Relaxed structures from a DFT study of SiIN(CH3)2 adsorbed on Si-terminated TiSi(210) (axes b < c < a)

They can include metastable forms and reference structures, such as a clean host or a free molecule. Learned potentials proposed many of the starting structures, and made any amorphous part.

A slab (C2H6INSi33Ti32), relaxed in rev-vdW-DF2 with the first 36 atoms held:
75
Lattice="10.9641 0 0 -4.5495 8.8918 0 0 0 25" pbc="T T F"
Si -0.157 1.901 6
Si 4.657 3.206 6
Si -2.432 6.347 6
Si 2.382 7.652 6
Ti 2.087 3.151 6.142
Ti 6.984 4.295 6.142
Ti -0.188 7.597 6.142
Ti 4.709 8.741 6.142
Ti 1.447 0.019 6.636
Ti 6.344 1.162 6.636
Ti -0.828 4.465 6.636
Ti 4.069 5.608 6.636
Si 3.774 1.107 6.778
Si 8.588 2.413 6.778
Si 1.499 5.553 6.778
Si 6.313 6.859 6.778
Si 8.401 0.67 8.426
Si 2.251 1.975 8.426
Si 6.126 5.116 8.426
Si -0.024 6.421 8.426
Ti -0.319 1.92 8.568
Ti 4.578 3.064 8.568
Ti -2.594 6.366 8.568
Ti 2.303 7.51 8.568
Ti 7.73 3.234 9.062
Ti 1.663 4.377 9.062
Ti 5.455 7.68 9.062
Ti -0.612 8.823 9.062
Si 6.182 1.181 9.204
Si -0.907 4.322 9.204
Si 3.907 5.627 9.204
Si -3.182 8.768 9.204
Si -0.155 0.744 10.852
Si 3.72 3.885 10.852
Si -2.43 5.19 10.852
Si 1.445 8.331 10.852
Ti 8.23 0.691 11.035
Ti 2.177 1.827 11.037
Ti 5.96 5.136 11.043
Ti -0.103 6.265 11.028
Ti 5.322 1.996 11.517
Ti -0.733 3.149 11.461
Ti 3.045 6.452 11.519
Ti -3.018 7.59 11.507
Si 5.348 7.579 11.625
Si -0.752 8.79 11.617
Si 7.627 3.117 11.664
Si 1.521 4.372 11.668
Ti -0.167 0.589 13.338
Ti 3.61 3.922 13.358
Ti -2.497 5.081 13.355
Ti 1.32 8.374 13.354
Si 1.38 2.701 13.495
Si 6.174 3.914 13.525
Si -0.944 7.154 13.479
Si 3.913 8.375 13.526
Ti 2.956 0.795 13.77
Ti 5.601 6.354 13.774
Ti 7.846 1.907 13.921
Si -0.879 3.04 13.982
Ti 0.651 5.228 13.981
Si 5.217 1.846 14.205
Si 2.974 6.29 14.199
Si -3.186 7.63 14.176
Si -1.613 4.631 15.598
N 0.021 5.149 16.235
H -0.678 7.149 16.444
H 0.866 3.212 16.477
I 8.289 2.508 16.924
C 0.851 4.184 16.988
C -0.003 6.447 16.952
H 1.01 6.881 16.955
H 1.882 4.566 17.06
H 0.451 4.042 18.008
H -0.34 6.31 17.995

A slab (C2H6INSi33Ti32), relaxed in rev-vdW-DF2 with the first 36 atoms held:
75
Lattice="10.9641 0 0 -4.5495 8.8918 0 0 0 25" pbc="T T F"
Si -0.157 1.901 6
Si 4.657 3.206 6
Si -2.432 6.347 6
Si 2.382 7.652 6
Ti 2.087 3.151 6.142
Ti 6.984 4.295 6.142
Ti -0.188 7.597 6.142
Ti 4.709 8.741 6.142
Ti 1.447 0.019 6.636
Ti 6.344 1.162 6.636
Ti -0.828 4.465 6.636
Ti 4.069 5.608 6.636
Si 3.774 1.107 6.778
Si 8.588 2.413 6.778
Si 1.499 5.553 6.778
Si 6.313 6.859 6.778
Si 8.401 0.67 8.426
Si 2.251 1.975 8.426
Si 6.126 5.116 8.426
Si -0.024 6.421 8.426
Ti -0.319 1.92 8.568
Ti 4.578 3.064 8.568
Ti -2.594 6.366 8.568
Ti 2.303 7.51 8.568
Ti 7.73 3.234 9.062
Ti 1.663 4.377 9.062
Ti 5.455 7.68 9.062
Ti -0.612 8.823 9.062
Si 6.182 1.181 9.204
Si -0.907 4.322 9.204
Si 3.907 5.627 9.204
Si -3.182 8.768 9.204
Si -0.155 0.744 10.852
Si 3.72 3.885 10.852
Si -2.43 5.19 10.852
Si 1.445 8.331 10.852
Ti 8.231 0.688 11.031
Ti 2.17 1.827 11.047
Ti 5.96 5.133 11.025
Ti -0.094 6.263 11.047
Ti 5.319 2.01 11.501
Ti -0.735 3.138 11.511
Ti 3.047 6.443 11.492
Ti -3.025 7.59 11.48
Si 7.63 3.127 11.615
Si 5.348 7.574 11.613
Si 1.519 4.353 11.683
Si -0.756 8.818 11.66
Ti -0.189 0.604 13.347
Ti -2.478 5.039 13.345
Ti 3.616 3.882 13.355
Si -0.987 7.116 13.407
Ti 1.333 8.345 13.372
Si 6.195 3.906 13.506
Si 3.935 8.351 13.509
Si 1.333 2.697 13.552
Ti 5.596 6.326 13.744
Ti 7.875 1.892 13.759
Ti 2.968 0.784 13.93
Ti 0.645 5.262 13.968
Si 3.013 6.245 14.113
Si -3.221 7.566 14.126
Si 5.267 1.85 14.168
Si -0.926 3.123 14.183
Si 0.521 7.627 15.544
H -1.854 5.841 16.135
N 0.279 5.913 16.167
I 3.117 0.235 16.802
C -1.017 5.544 16.782
H 2.332 5.868 16.766
H -1.052 4.453 16.924
H 1.412 4.376 17.095
C 1.359 5.477 17.093
H -1.133 6.042 17.761
H 1.152 5.828 18.119

A slab (C2H6INSi33Ti32), relaxed in rev-vdW-DF2 with the first 36 atoms held:
75
Lattice="10.9641 0 0 -4.5495 8.8918 0 0 0 25" pbc="T T F"
Si -0.157 1.901 6
Si 4.657 3.206 6
Si -2.432 6.347 6
Si 2.382 7.652 6
Ti 2.087 3.151 6.142
Ti 6.984 4.295 6.142
Ti -0.188 7.597 6.142
Ti 4.709 8.741 6.142
Ti 1.447 0.019 6.636
Ti 6.344 1.162 6.636
Ti -0.828 4.465 6.636
Ti 4.069 5.608 6.636
Si 3.774 1.107 6.778
Si 8.588 2.413 6.778
Si 1.499 5.553 6.778
Si 6.313 6.859 6.778
Si 8.401 0.67 8.426
Si 2.251 1.975 8.426
Si 6.126 5.116 8.426
Si -0.024 6.421 8.426
Ti -0.319 1.92 8.568
Ti 4.578 3.064 8.568
Ti -2.594 6.366 8.568
Ti 2.303 7.51 8.568
Ti 7.73 3.234 9.062
Ti 1.663 4.377 9.062
Ti 5.455 7.68 9.062
Ti -0.612 8.823 9.062
Si 6.182 1.181 9.204
Si -0.907 4.322 9.204
Si 3.907 5.627 9.204
Si -3.182 8.768 9.204
Si -0.155 0.744 10.852
Si 3.72 3.885 10.852
Si -2.43 5.19 10.852
Si 1.445 8.331 10.852
Ti 8.23 0.691 11.035
Ti 2.177 1.827 11.037
Ti 5.96 5.136 11.042
Ti -0.103 6.265 11.028
Ti 5.322 1.996 11.517
Ti -0.733 3.149 11.462
Ti 3.045 6.452 11.518
Ti -3.018 7.59 11.507
Si 5.348 7.579 11.625
Si -0.752 8.79 11.617
Si 7.627 3.118 11.664
Si 1.521 4.372 11.667
Ti -0.167 0.589 13.338
Ti 3.61 3.923 13.357
Ti -2.497 5.081 13.356
Ti 1.321 8.374 13.354
Si 1.38 2.701 13.494
Si 6.174 3.915 13.525
Si -0.944 7.154 13.479
Si 3.914 8.376 13.527
Ti 2.956 0.795 13.77
Ti 5.601 6.354 13.773
Ti 7.846 1.908 13.921
Si -0.879 3.04 13.983
Ti 0.653 5.229 13.979
Si 5.217 1.846 14.204
Si 2.974 6.291 14.198
Si -3.186 7.63 14.175
Si -1.612 4.633 15.599
N 0.021 5.15 16.235
H -0.673 7.152 16.443
H 0.868 3.214 16.476
I 8.288 2.505 16.92
C 0.853 4.184 16.988
C 0.002 6.449 16.951
H 1.016 6.88 16.951
H 1.883 4.567 17.061
H 0.451 4.041 18.007
H -0.333 6.314 17.995

A slab (C2H6INSi33Ti32), relaxed in rev-vdW-DF2 with the first 36 atoms held:
75
Lattice="10.9641 0 0 -4.5495 8.8918 0 0 0 25" pbc="T T F"
Si -0.157 1.901 6
Si 4.657 3.206 6
Si -2.432 6.347 6
Si 2.382 7.652 6
Ti 2.087 3.151 6.142
Ti 6.984 4.295 6.142
Ti -0.188 7.597 6.142
Ti 4.709 8.741 6.142
Ti 1.447 0.019 6.636
Ti 6.344 1.162 6.636
Ti -0.828 4.465 6.636
Ti 4.069 5.608 6.636
Si 3.774 1.107 6.778
Si 8.588 2.413 6.778
Si 1.499 5.553 6.778
Si 6.313 6.859 6.778
Si 8.401 0.67 8.426
Si 2.251 1.975 8.426
Si 6.126 5.116 8.426
Si -0.024 6.421 8.426
Ti -0.319 1.92 8.568
Ti 4.578 3.064 8.568
Ti -2.594 6.366 8.568
Ti 2.303 7.51 8.568
Ti 7.73 3.234 9.062
Ti 1.663 4.377 9.062
Ti 5.455 7.68 9.062
Ti -0.612 8.823 9.062
Si 6.182 1.181 9.204
Si -0.907 4.322 9.204
Si 3.907 5.627 9.204
Si -3.182 8.768 9.204
Si -0.155 0.744 10.852
Si 3.72 3.885 10.852
Si -2.43 5.19 10.852
Si 1.445 8.331 10.852
Ti 8.232 0.705 11.047
Ti 2.168 1.827 11.032
Ti 5.958 5.136 11.047
Ti -0.104 6.276 11.026
Ti 5.324 2.011 11.513
Ti -0.747 3.145 11.489
Ti 3.044 6.442 11.481
Ti -3.014 7.58 11.499
Si 1.514 4.35 11.611
Si -0.759 8.803 11.615
Si 7.627 3.131 11.684
Si 5.367 7.566 11.66
Ti 3.586 3.945 13.346
Ti 1.293 8.384 13.345
Ti -0.212 0.647 13.371
Ti -2.495 5.11 13.354
Si 3.851 8.373 13.407
Si 1.321 2.75 13.509
Si -0.963 7.184 13.506
Si 6.174 3.95 13.552
Ti 0.651 5.283 13.745
Ti 2.936 0.833 13.764
Ti 5.58 6.393 13.928
Ti 7.855 1.889 13.965
Si -0.93 3.24 14.111
Si 2.908 6.305 14.129
Si 5.197 1.872 14.182
Si -3.175 7.639 14.166
Si 9.702 0.412 15.547
H 2.312 8.422 16.139
N 8.168 1.218 16.166
C 7.11 0.384 16.784
H 9.331 2.912 16.762
I 5.224 6.846 16.803
H 6.205 0.994 16.925
C 8.444 2.353 17.088
H 7.581 3.04 17.086
H 7.447 0.001 17.763
H 8.605 1.984 18.116

A slab (C2H6INSi33Ti32), relaxed in rev-vdW-DF2 with the first 36 atoms held:
75
Lattice="10.9641 0 0 -4.5495 8.8918 0 0 0 25" pbc="T T F"
Si -0.157 1.901 6
Si 4.657 3.206 6
Si -2.432 6.347 6
Si 2.382 7.652 6
Ti 2.087 3.151 6.142
Ti 6.984 4.295 6.142
Ti -0.188 7.597 6.142
Ti 4.709 8.741 6.142
Ti 1.447 0.019 6.636
Ti 6.344 1.162 6.636
Ti -0.828 4.465 6.636
Ti 4.069 5.608 6.636
Si 3.774 1.107 6.778
Si 8.588 2.413 6.778
Si 1.499 5.553 6.778
Si 6.313 6.859 6.778
Si 8.401 0.67 8.426
Si 2.251 1.975 8.426
Si 6.126 5.116 8.426
Si -0.024 6.421 8.426
Ti -0.319 1.92 8.568
Ti 4.578 3.064 8.568
Ti -2.594 6.366 8.568
Ti 2.303 7.51 8.568
Ti 7.73 3.234 9.062
Ti 1.663 4.377 9.062
Ti 5.455 7.68 9.062
Ti -0.612 8.823 9.062
Si 6.182 1.181 9.204
Si -0.907 4.322 9.204
Si 3.907 5.627 9.204
Si -3.182 8.768 9.204
Si -0.155 0.744 10.852
Si 3.72 3.885 10.852
Si -2.43 5.19 10.852
Si 1.445 8.331 10.852
Ti 8.236 0.69 11.034
Ti 2.179 1.815 11.024
Ti 5.953 5.139 11.038
Ti -0.101 6.269 11.045
Ti 5.313 1.999 11.511
Ti -0.746 3.143 11.498
Ti 3.04 6.457 11.503
Ti -3.016 7.591 11.512
Si 7.624 3.131 11.618
Si 1.527 4.344 11.621
Si 5.352 7.575 11.633
Si -0.76 8.799 11.668
Ti -0.204 0.613 13.348
Ti 1.338 8.29 13.341
Si 1.316 2.692 13.439
Ti 3.584 3.905 13.381
Ti -2.466 5.057 13.352
Si 6.208 3.909 13.499
Si -0.968 7.154 13.524
Si 3.914 8.349 13.518
Ti 7.94 1.907 13.753
Ti 0.675 5.269 13.764
Ti 5.595 6.333 13.787
Ti 2.952 0.809 13.966
Si 5.387 1.756 14.146
Si -0.888 3.18 14.186
Si 2.969 6.279 14.192
Si -3.213 7.6 14.192
Si 3.831 2.901 15.654
N 2.917 1.382 16.153
H 1.114 2.506 16.329
H 4.585 0.091 16.466
H 0.984 0.793 16.81
C 1.635 1.682 16.834
C 3.627 0.345 16.939
H -1.549 8.331 16.991
I 5.174 3.563 17.706
H 1.823 1.965 17.885
H 3.825 0.707 17.962
